Relaxed structures: amorphous Ge42Sb25Te25Se8

A learned potential made each cell by melting and quenching, and DFT then relaxed it at 0 K.

A cell of the glass, with its volume free (Ge41Sb24Se8Te24), relaxed in r2SCAN+rVV10:
97
Lattice="14.0983 0 0 0 14.0983 0 0 0 14.0983" pbc="T T T"
Sb 12.31 4.853 0.105
Ge 1.949 6.939 0.095
Te 9.246 2.312 0.281
Sb 11.546 12.679 0.389
Sb 3.152 0.648 0.896
Ge 13.544 2.621 0.923
Ge 7.284 4.838 0.854
Ge 7.65 8.689 1.301
Ge 4.168 3.143 1.414
Ge 13.685 6.764 1.391
Ge 11.742 8.427 1.443
Se 5.889 6.978 1.707
Te 6.784 13.006 1.736
Sb 3.993 11.124 2.222
Sb 11.759 1.151 2.347
Sb 9.713 11.591 2.257
Te 9.755 5.17 2.503
Te 0.079 11.522 2.525
Ge 9.594 7.766 2.592
Ge 6.583 10.509 2.671
Te 2.606 4.915 2.772
Te 6.29 2.868 2.945
Ge 0.801 3.004 2.918
Se 3.055 8.822 3.13
Ge 11.852 10.246 3.093
Ge 1.9 0.831 3.275
Ge 13.786 13.926 3.678
Te 13.529 6.478 4.052
Ge 11.394 2.688 4.576
Sb 1.089 9.643 4.563
Ge 13.546 3.894 4.742
Ge 9.462 12.404 4.792
Ge 7.768 10.519 4.888
Ge 4.247 12.038 4.895
Te 8.016 0.434 5.089
Sb 9.203 4.183 5.183
Se 6.857 6.619 5.25
Ge 5.069 2.873 5.285
Sb 9.136 8.109 5.307
Sb 3.577 0.595 5.375
Ge 3.109 4.384 5.398
Se 11.778 9.689 5.45
Se 2.1 11.606 5.943
Sb 13.361 13.475 6.301
Te 3.184 6.825 6.388
Ge 11.533 1.331 6.638
Ge 1.094 3.504 6.601
Sb 11.16 5.798 6.621
Te 5.929 11.043 6.703
Ge 10.992 11.824 6.715
Ge 1.413 1.01 6.877
Ge 9.219 0.787 7.411
Sb 5.942 7.674 7.442
Ge 6.055 3.226 7.554
Ge 8.492 3.096 8.041
Se 8.529 8.436 8.154
Te 11.898 3.378 8.379
Sb 8.608 12.439 8.39
Te 13.886 6.924 8.465
Te 5.091 0.966 8.556
Ge 2.074 9.78 8.62
Ge 0.466 4.313 8.918
Sb 9.409 6.089 8.955
Sb 3.033 5.825 9.141
Sb 11.696 9.74 9.076
Ge 1.677 13.929 9.142
Sb 5.911 5.393 9.311
Se 13.632 12.908 9.461
Te 3.443 11.968 9.678
Ge 0.036 10.57 9.896
Ge 6.99 14.085 10.348
Te 10.324 11.802 10.531
Te 7.803 2.622 10.626
Sb 3.303 8.32 10.577
Ge 4.286 2.462 10.809
Te 1.555 1.733 10.978
Sb 10.904 7.821 11.031
Ge 13.38 6.863 11.066
Te 7.279 9.459 11.095
Te 11.613 1.064 11.385
Ge 6.302 7.069 11.604
Ge 13.519 4.487 11.737
Sb 10.252 3.514 11.96
Ge 1.162 8.084 12.148
Te 5.194 0.483 12.432
Ge 2.882 12.369 12.394
Te 0.525 10.622 12.545
Te 1.863 4.691 12.754
Te 8.499 6.152 12.901
Sb 9.523 13.937 12.887
Sb 11.097 9.915 13.291
Ge 6.78 12.073 13.278
Te 4.509 10.396 13.382
Se 5.068 4.273 13.542
Ge 8.354 10.062 13.45
Sb 0.58 0.585 13.573
Ge 4.595 6.793 13.658

A cell of the glass, with its volume free (Ge43Sb26Se8Te26), relaxed in r2SCAN+rVV10:
103
Lattice="14.5459 0 0 0 14.5459 0 0 0 14.5459" pbc="T T T"
Ge 3.755 1.588 0.073
Ge 6.222 1.677 0.169
Te 10.394 2.209 0.156
Ge 13.772 7.659 0.216
Ge 14.431 11.648 0.547
Ge 5.2 5.151 0.729
Se 7.867 8.151 0.699
Sb 2.989 3.779 1.318
Te 11.189 9.568 1.371
Ge 2.692 14.278 1.371
Ge 13.3 13.639 1.496
Sb 3.887 9.548 1.915
Te 5.969 12.177 2.07
Ge 8.285 4.283 2.213
Te 9.484 13.275 2.189
Ge 13.86 2.784 2.279
Se 10.276 5.588 2.256
Ge 0.557 0.571 2.359
Ge 0.164 8.091 2.457
Se 6.008 1.564 2.558
Sb 2.546 7.01 2.559
Ge 6.419 8.605 2.554
Ge 0.328 10.548 2.698
Te 6.194 5.976 3.141
Ge 3.827 13.107 3.247
Ge 8.279 2.009 3.397
Se 0.286 4.661 3.435
Ge 11.745 13.252 3.358
Sb 11.527 2.202 3.654
Sb 12.45 10.635 3.836
Sb 2.56 10.863 4.153
Sb 7.765 12.289 4.322
Sb 12.828 7.79 4.38
Te 8.081 9.457 4.43
Ge 0.463 0.323 4.847
Sb 10.316 6.26 4.858
Ge 12.54 0.208 5.203
Ge 2.802 6.612 5.173
Sb 4.294 4.316 5.282
Sb 4.38 0.06 5.387
Ge 11.7 4.062 5.574
Ge 14.147 4.425 5.764
Te 7.483 2.701 5.882
Te 4.487 8.382 6.115
Ge 8.855 0.388 6.232
Ge 0.8 2.372 6.21
Sb 2.001 13.239 6.327
Se 13.859 11.569 6.361
Se 10.138 11.853 6.581
Ge 0.91 6.328 6.748
Te 5.462 12.318 6.662
Ge 5.393 6.088 7.027
Ge 13.606 7.913 6.957
Ge 12.087 13.295 7.213
Te 3.034 2.984 7.444
Te 7.923 6.544 7.564
Ge 10.886 3.437 7.826
Te 11.46 6.879 7.9
Se 14.074 1.435 8.028
Ge 7.351 13.705 7.952
Se 10.299 1.06 8.127
Ge 13.677 10.048 8.214
Sb 9.569 10.144 8.51
Sb 8.444 4.074 8.823
Sb 2.138 14.52 8.959
Ge 4.352 6.235 9.244
Te 1.685 6.446 9.212
Sb 13.168 3.627 9.251
Te 6.329 1.199 9.412
Ge 11.886 10.652 9.786
Te 7.735 11.884 9.836
Te 1.1 10.463 9.921
Te 4.959 8.665 9.972
Sb 12.158 13.4 10.029
Ge 0.298 12.981 10.132
Te 3.883 12.54 10.277
Ge 12.343 1.696 10.904
Te 5.63 4.748 10.914
Sb 8.791 0.202 11.28
Te 9.746 4.936 11.285
Ge 5.06 0.005 11.39
Te 2.032 3.44 11.35
Sb 13.155 6.506 11.465
Ge 12.162 9.138 11.765
Ge 10.21 2.422 12.018
Sb 6.337 7.532 12.113
Te 9.581 8.775 12.069
Ge 3.111 1.299 12.285
Sb 1.021 14.201 12.459
Te 5.959 10.484 12.806
Te 10.799 12.996 12.844
Ge 13.647 1.55 12.944
Te 1.133 7.002 12.887
Sb 6.886 13.995 13.341
Ge 1.489 4.461 13.715
Sb 12.069 5.669 14.009
Ge 12.998 9.887 14.035
Te 4.293 7.235 14.053
Sb 8.427 10.462 14.122
Sb 2.279 12.269 14.133
Sb 7.356 4.073 14.159
Ge 12.073 0.246 14.256
Ge 13.807 3.608 14.417

A cell of the glass, with its volume free (Ge41Sb24Se8Te24), relaxed in r2SCAN+rVV10:
97
Lattice="14.0496 0 0 0 14.0496 0 0 0 14.0496" pbc="T T T"
Te 14.009 1.567 0.215
Te 8.626 11.805 0.347
Ge 11.046 10.828 0.52
Se 13.478 8.127 0.598
Ge 3.322 13.744 0.685
Te 9.735 4.034 0.976
Ge 11.367 1.021 1.057
Ge 11.193 8.492 1.497
Te 4.016 5.607 1.678
Ge 0.856 13.355 1.773
Ge 6.362 9.01 1.887
Sb 7.309 2.785 1.989
Te 12.145 12.667 2.134
Te 13.644 4.78 2.439
Sb 2.352 7.836 2.599
Sb 2.42 3.119 2.731
Ge 7.69 10.974 2.688
Te 1.147 10.811 2.8
Te 7.919 7.101 2.928
Te 4.641 1.141 3.04
Ge 11.414 6.272 3.127
Sb 8.959 0.376 3.19
Ge 6.049 5.067 3.243
Ge 4.533 9.052 3.548
Sb 3.733 11.62 3.48
Ge 6.657 13.064 3.641
Sb 12.498 2.577 3.916
Te 0.795 0.91 4.102
Te 9.803 10.557 4.231
Te 13.018 8.238 4.362
Te 8.69 2.866 4.685
Sb 1.398 7.003 5.245
Ge 9.07 8.247 5.226
Ge 3.051 3.742 5.313
Ge 4.816 5.516 5.365
Se 11.154 0.298 5.682
Ge 4.503 1.719 5.669
Ge 4.88 8.025 5.774
Ge 10.949 5.344 5.894
Te 0.258 11.62 6.124
Ge 2.995 11.714 6.101
Te 6.43 12.023 6.109
Se 12.861 3.808 6.252
Ge 6.736 2.432 6.417
Ge 11.35 7.772 6.364
Ge 10.941 12.104 6.779
Sb 2.669 9.055 6.962
Sb 7.176 8.664 7.102
Ge 3.515 13.987 7.158
Ge 6.009 4.593 7.268
Ge 8.531 12.776 7.563
Ge 12.211 1.366 7.671
Ge 2.108 3.95 7.658
Sb 1.222 1.161 7.815
Ge 7.872 1.068 8.049
Ge 9.698 5.038 8.07
Ge 7.516 6.248 8.23
Sb 12.38 9.443 8.235
Ge 0.4 12.652 8.582
Te 13.634 6.887 8.686
Se 4.389 3.621 8.769
Sb 9.901 2.493 8.882
Te 11.922 13.047 9.273
Te 9.913 8.9 9.587
Sb 5.116 9.819 9.569
Ge 4.275 14.021 9.566
Sb 3.2 7.559 9.701
Se 7.788 12.188 9.833
Ge 6.662 0.289 10.023
Sb 11.196 6.201 10.014
Ge 1.44 11.236 10.509
Sb 1.55 4.257 10.602
Ge 6.816 6.631 10.555
Te 12.835 3.534 10.663
Ge 3.829 11.896 10.749
Sb 2.183 1.328 10.828
Ge 1.571 8.842 11.382
Sb 4.47 5.733 11.508
Se 8.546 5.294 11.588
Sb 6.971 9.118 11.6
Ge 13.493 0.551 11.7
Sb 9.686 2.613 11.808
Sb 11.862 10.76 11.957
Ge 13.281 8.485 12.227
Sb 7.424 0.894 12.518
Te 10.84 0.062 12.583
Ge 11.903 6.501 12.745
Te 0.294 12.116 12.722
Te 4.955 12.364 13.107
Te 5.798 3.136 13.196
Te 1.288 5.375 13.183
Sb 5.016 7.895 13.423
Se 2.829 9.293 13.396
Se 9.884 7.828 13.493
Ge 12.954 4.175 13.62
Sb 3.103 2.133 13.65
Ge 8.179 6 13.989

A cell of the glass, with its volume free (Ge43Sb26Se8Te26), relaxed in r2SCAN+rVV10:
103
Lattice="14.4658 0 0 0 14.4658 0 0 0 14.4658" pbc="T T T"
Ge 5.855 9.254 0.114
Te 9.131 10.222 0.109
Ge 2.681 12.396 0.091
Se 3.429 8.873 0.458
Te 6.875 6.927 0.682
Ge 9.582 7.569 0.762
Ge 0.766 10.976 0.867
Sb 12.85 12.382 1.013
Sb 1.125 3.282 1.141
Ge 6.154 2.264 1.175
Ge 4.94 12.865 1.177
Ge 12.304 0.502 1.837
Sb 11.733 4.705 2.028
Ge 6.152 10.823 2.043
Sb 12.626 8.63 2.106
Ge 13.962 6.277 2.172
Te 8.09 3.584 2.415
Te 8.529 13.871 2.391
Se 3.802 6.036 2.544
Ge 5.122 0.482 2.607
Ge 13.409 2.614 2.554
Ge 3.152 8.369 2.838
Ge 8.613 11.018 2.776
Sb 0.649 9.729 3.295
Te 2.786 1.188 3.544
Te 8.609 8.17 3.86
Sb 11.749 11.834 3.87
Sb 10.723 0.055 3.98
Ge 5.066 9.601 3.969
Te 14.422 12.841 4.043
Ge 6.947 0.596 4.313
Ge 11.362 5.632 4.527
Sb 6.898 4.965 4.634
Ge 2.915 5.351 4.684
Sb 0.545 6.604 4.671
Sb 11.368 8.28 4.699
Te 3.656 11.712 4.857
Sb 14.405 2.618 5.022
Ge 3.685 3.013 5.23
Ge 5.863 13.099 5.443
Ge 13.331 4.883 5.827
Ge 9.308 5.159 5.784
Se 7.675 11.526 5.825
Ge 6.833 9.088 5.981
Sb 6.127 2.833 6.46
Te 4.113 6.828 6.479
Ge 14.374 11.995 6.542
Sb 12.983 0.969 6.89
Te 1.186 9.773 7.01
Te 11.842 11.73 6.973
Se 10.362 3.323 7.063
Te 2.319 3.031 7.48
Sb 9.624 9.237 7.474
Te 0.998 14.102 7.57
Ge 9.293 6.667 7.764
Se 5.46 13.741 7.803
Sb 3.501 11.85 8.146
Sb 13.158 8.866 8.22
Sb 4.563 4.543 8.326
Ge 13.324 4.902 8.32
Te 8.931 0.069 8.365
Se 5.27 9.997 8.436
Ge 7.146 11.867 8.438
Ge 8.07 2.602 8.725
Ge 10.901 5.094 8.778
Ge 13.51 2.511 9.046
Te 7.123 6.392 9.254
Te 0.414 6.77 9.276
Sb 11.027 13.892 10.1
Sb 1.26 1.441 10.225
Te 9.456 9.773 10.247
Te 13.483 10.971 10.223
Ge 9.755 3.564 10.346
Te 5.935 2.423 10.441
Ge 11.626 1.984 10.565
Se 3.306 13.044 10.659
Sb 11.428 7.707 11.034
Sb 1.626 9.416 11.226
Ge 7.645 7.998 11.288
Te 1.709 4.004 11.496
Te 3.752 7.361 11.527
Te 7.01 12.538 11.712
Ge 6.163 4.723 11.809
Sb 5.539 9.737 11.924
Ge 3.227 11.321 12.301
Sb 14.405 14.209 12.268
Ge 12.594 9.736 12.396
Sb 3.858 1.119 12.534
Ge 12.833 1.821 12.657
Te 8.838 4.386 12.715
Ge 9.442 7.003 12.744
Sb 9.634 13.609 12.682
Te 12.908 5.876 13.171
Ge 14.324 3.651 13.284
Ge 11.207 11.511 13.514
Ge 0.268 9.266 13.574
Ge 5.796 13.983 13.565
Se 7.469 1.197 13.929
Te 4.52 3.591 14.047
Ge 3.131 6.428 14.073
Sb 1.714 0.467 14.412
Te 10.892 1.578 14.379
Ge 0.557 6.932 14.408

A cell of the glass, with its volume free (Ge41Sb24Se8Te24), relaxed in r2SCAN+rVV10:
97
Lattice="14.0799 0 0 0 14.0799 0 0 0 14.0799" pbc="T T T"
Ge 13.191 4.63 0.038
Ge 9.238 3.522 0.056
Ge 6.548 4.679 0.246
Ge 11.05 12.389 0.501
Se 12.391 0.461 0.559
Te 4.132 12.77 0.758
Sb 1.259 13.403 0.82
Sb 12.503 7.095 0.863
Ge 1.038 7.998 0.951
Ge 3.163 6.712 1.088
Te 9.035 9.482 1.112
Ge 0.5 3.33 1.603
Ge 9.348 6.826 1.638
Ge 6.624 10.574 1.833
Te 4.577 2.958 1.864
Se 7.844 12.731 1.941
Ge 9.979 1.276 2.19
Ge 2.546 4.606 2.181
Ge 5.92 0.239 2.313
Se 10.45 3.84 2.271
Sb 12.688 10.938 2.251
Te 6.953 5.923 2.621
Sb 4.686 8.315 2.578
Sb 2.969 10.716 2.914
Ge 10.351 10.175 3.388
Te 13.009 6.311 3.551
Te 1.307 14.076 3.615
Sb 0.862 8.815 3.703
Se 7.894 1.808 3.767
Ge 13.854 2.273 3.79
Ge 11.686 0.889 4.055
Ge 13.012 12.835 4.096
Ge 8.727 4.188 4.209
Ge 8.929 12.164 4.278
Sb 10.388 7.609 4.493
Ge 2.525 4.999 4.586
Te 6.981 10.219 4.744
Sb 3.179 7.55 4.908
Ge 4.556 11.264 4.979
Te 5.056 13.888 4.959
Te 4.885 3.945 5.456
Ge 0.944 3.39 5.738
Ge 7.76 0.282 5.768
Te 10.996 3.942 6.01
Ge 13.683 9.591 6.114
Sb 7.842 7.215 6.256
Ge 3.006 2.088 6.531
Ge 13.338 12.119 6.467
Sb 10.826 0.88 6.678
Te 10.698 11.91 6.841
Sb 13.648 5.388 6.936
Sb 11.582 7.955 7.109
Ge 3.535 10.579 7.16
Te 13.596 0.802 7.306
Sb 5.188 6.213 7.3
Te 7.319 2.634 7.352
Ge 1.566 9.069 7.565
Ge 7.961 9.618 7.745
Te 2.555 12.922 7.744
Sb 9.644 5.683 7.838
Sb 2.085 6.526 8.264
Te 5.286 9.418 8.802
Te 2.945 3.159 8.979
Sb 5.231 1.574 9.32
Sb 13.191 3.833 9.334
Ge 0.408 12.345 9.349
Te 7.289 12.591 9.446
Sb 9.051 2.584 9.592
Sb 11.534 9.608 9.659
Te 6.474 5.855 9.798
Se 0.915 9.849 9.798
Ge 0.278 6.073 10.259
Te 8.917 8.712 10.287
Ge 4.022 13.274 10.591
Ge 11.227 13.678 10.59
Ge 8.799 0.195 10.807
Sb 10.97 5.113 10.757
Ge 4.277 10.69 11.083
Sb 6.712 3.35 11.197
Sb 0.621 1.62 11.489
Sb 12.471 7.524 11.486
Ge 2.643 8.753 11.451
Se 1.624 13.164 11.535
Sb 8.176 11.146 11.724
Ge 3.825 4.451 11.892
Te 12.011 11.595 12.091
Ge 12.207 1.174 12.287
Te 1.288 5.404 12.599
Se 6.009 10.087 12.689
Ge 4.79 0.276 12.771
Ge 11.441 3.474 12.82
Te 7.379 0.664 13.065
Te 8.783 6.142 13.178
Se 4.73 6.383 13.331
Te 1.373 10.018 13.45
Ge 3.778 2.441 13.49
Ge 1.488 1.805 14.004

A cell of the glass, with its volume free (Ge43Sb26Se8Te26), relaxed in r2SCAN+rVV10:
103
Lattice="14.5449 0 0 0 14.5449 0 0 0 14.5449" pbc="T T T"
Ge 2.44 4.469 0.149
Sb 9.064 13.037 0.151
Ge 9.728 5.067 0.346
Ge 12.084 8.345 0.382
Sb 4.556 12.98 0.457
Ge 13.559 2.935 0.646
Ge 0.978 10.505 0.683
Ge 0.804 6.249 0.901
Ge 6.985 7.857 1.002
Sb 3.649 10.275 1.107
Te 1.467 2.17 1.159
Ge 4.631 4.681 1.307
Ge 4.573 7.447 1.345
Sb 12.586 0.543 1.438
Ge 6.926 12.069 1.408
Ge 11.425 6.298 1.662
Sb 11.538 10.615 1.672
Ge 13.492 5.03 1.989
Te 8.168 3.901 2.147
Ge 7.477 9.856 2.373
Se 10.529 1.587 2.642
Ge 9.705 13.843 2.743
Sb 4.609 2.362 2.829
Se 1.689 7.461 2.81
Ge 7.623 6.339 2.867
Sb 14.113 10.371 3.001
Ge 9.739 9.537 3.452
Te 7.113 13.826 3.551
Te 14.354 0.34 3.784
Te 3.484 11.132 3.775
Sb 10.029 6.913 3.913
Ge 3.203 6.059 4.105
Ge 14.296 4.253 4.193
Ge 5.907 10.229 4.267
Sb 2.428 3.51 4.358
Ge 13.286 12.538 4.415
Ge 5.693 6.428 4.468
Ge 10.848 12.842 4.781
Sb 6.601 2.51 5.024
Sb 12.907 8.458 5.187
Sb 12.555 2.352 5.276
Ge 9.611 10.858 5.572
Ge 14.368 6.246 5.732
Sb 7.172 12.001 5.809
Se 3.801 14.208 5.819
Te 5.93 8.439 6.117
Te 5.715 4.723 6.496
Te 2.325 6.847 6.469
Sb 0.789 9.657 6.514
Te 10.743 0.054 6.661
Te 10.081 3.797 6.732
Te 14.4 12.46 6.812
Ge 5.413 0.967 6.956
Ge 2.529 3.822 7.121
Sb 8.909 6.29 7.096
Te 0.114 2.249 7.261
Se 3.408 10.994 7.506
Sb 11.343 7.813 7.562
Ge 2.533 13.279 7.787
Ge 10.725 10.496 7.881
Ge 13.531 6.329 8.078
Sb 7.436 14.351 8.367
Se 3.915 2.018 8.595
Te 0.392 8.372 9.045
Sb 12.214 12.818 9.2
Sb 14.029 4.019 9.509
Te 4.641 8.19 9.515
Te 8.652 9.914 9.481
Ge 4.847 10.874 9.482
Te 7.842 2.314 9.642
Te 11.515 2.612 9.64
Sb 5.115 4.037 9.965
Sb 9.395 6.934 9.971
Ge 3.445 14.115 10.282
Te 0.022 14.355 10.346
Te 2.483 5.21 10.557
Ge 5.911 13.628 10.563
Te 9.946 13.739 10.801
Te 12.673 10.697 11.18
Ge 10.74 4.673 11.31
Te 2.997 11.508 11.428
Ge 12.953 1.418 11.534
Ge 6.857 0.996 11.796
Sb 7.26 5.929 11.759
Ge 5.604 7.982 11.87
Ge 9.884 10.67 11.858
Se 13.026 5.398 11.981
Ge 5.055 2.587 12.249
Ge 1.855 3.544 12.46
Ge 5.301 12.172 12.527
Sb 2.922 1.044 12.623
Sb 10.645 8.129 12.715
Ge 13.957 3.294 12.773
Te 6.885 10.082 12.905
Sb 11.446 14.401 13.092
Se 10.177 3.338 13.279
Te 3.581 7.407 13.415
Ge 12.657 12.006 13.559
Sb 0.014 8.335 13.826
Ge 8.571 6.959 13.861
Se 6.028 3.944 13.972
Te 0.599 12.817 14.057
Te 7.543 0.832 14.375
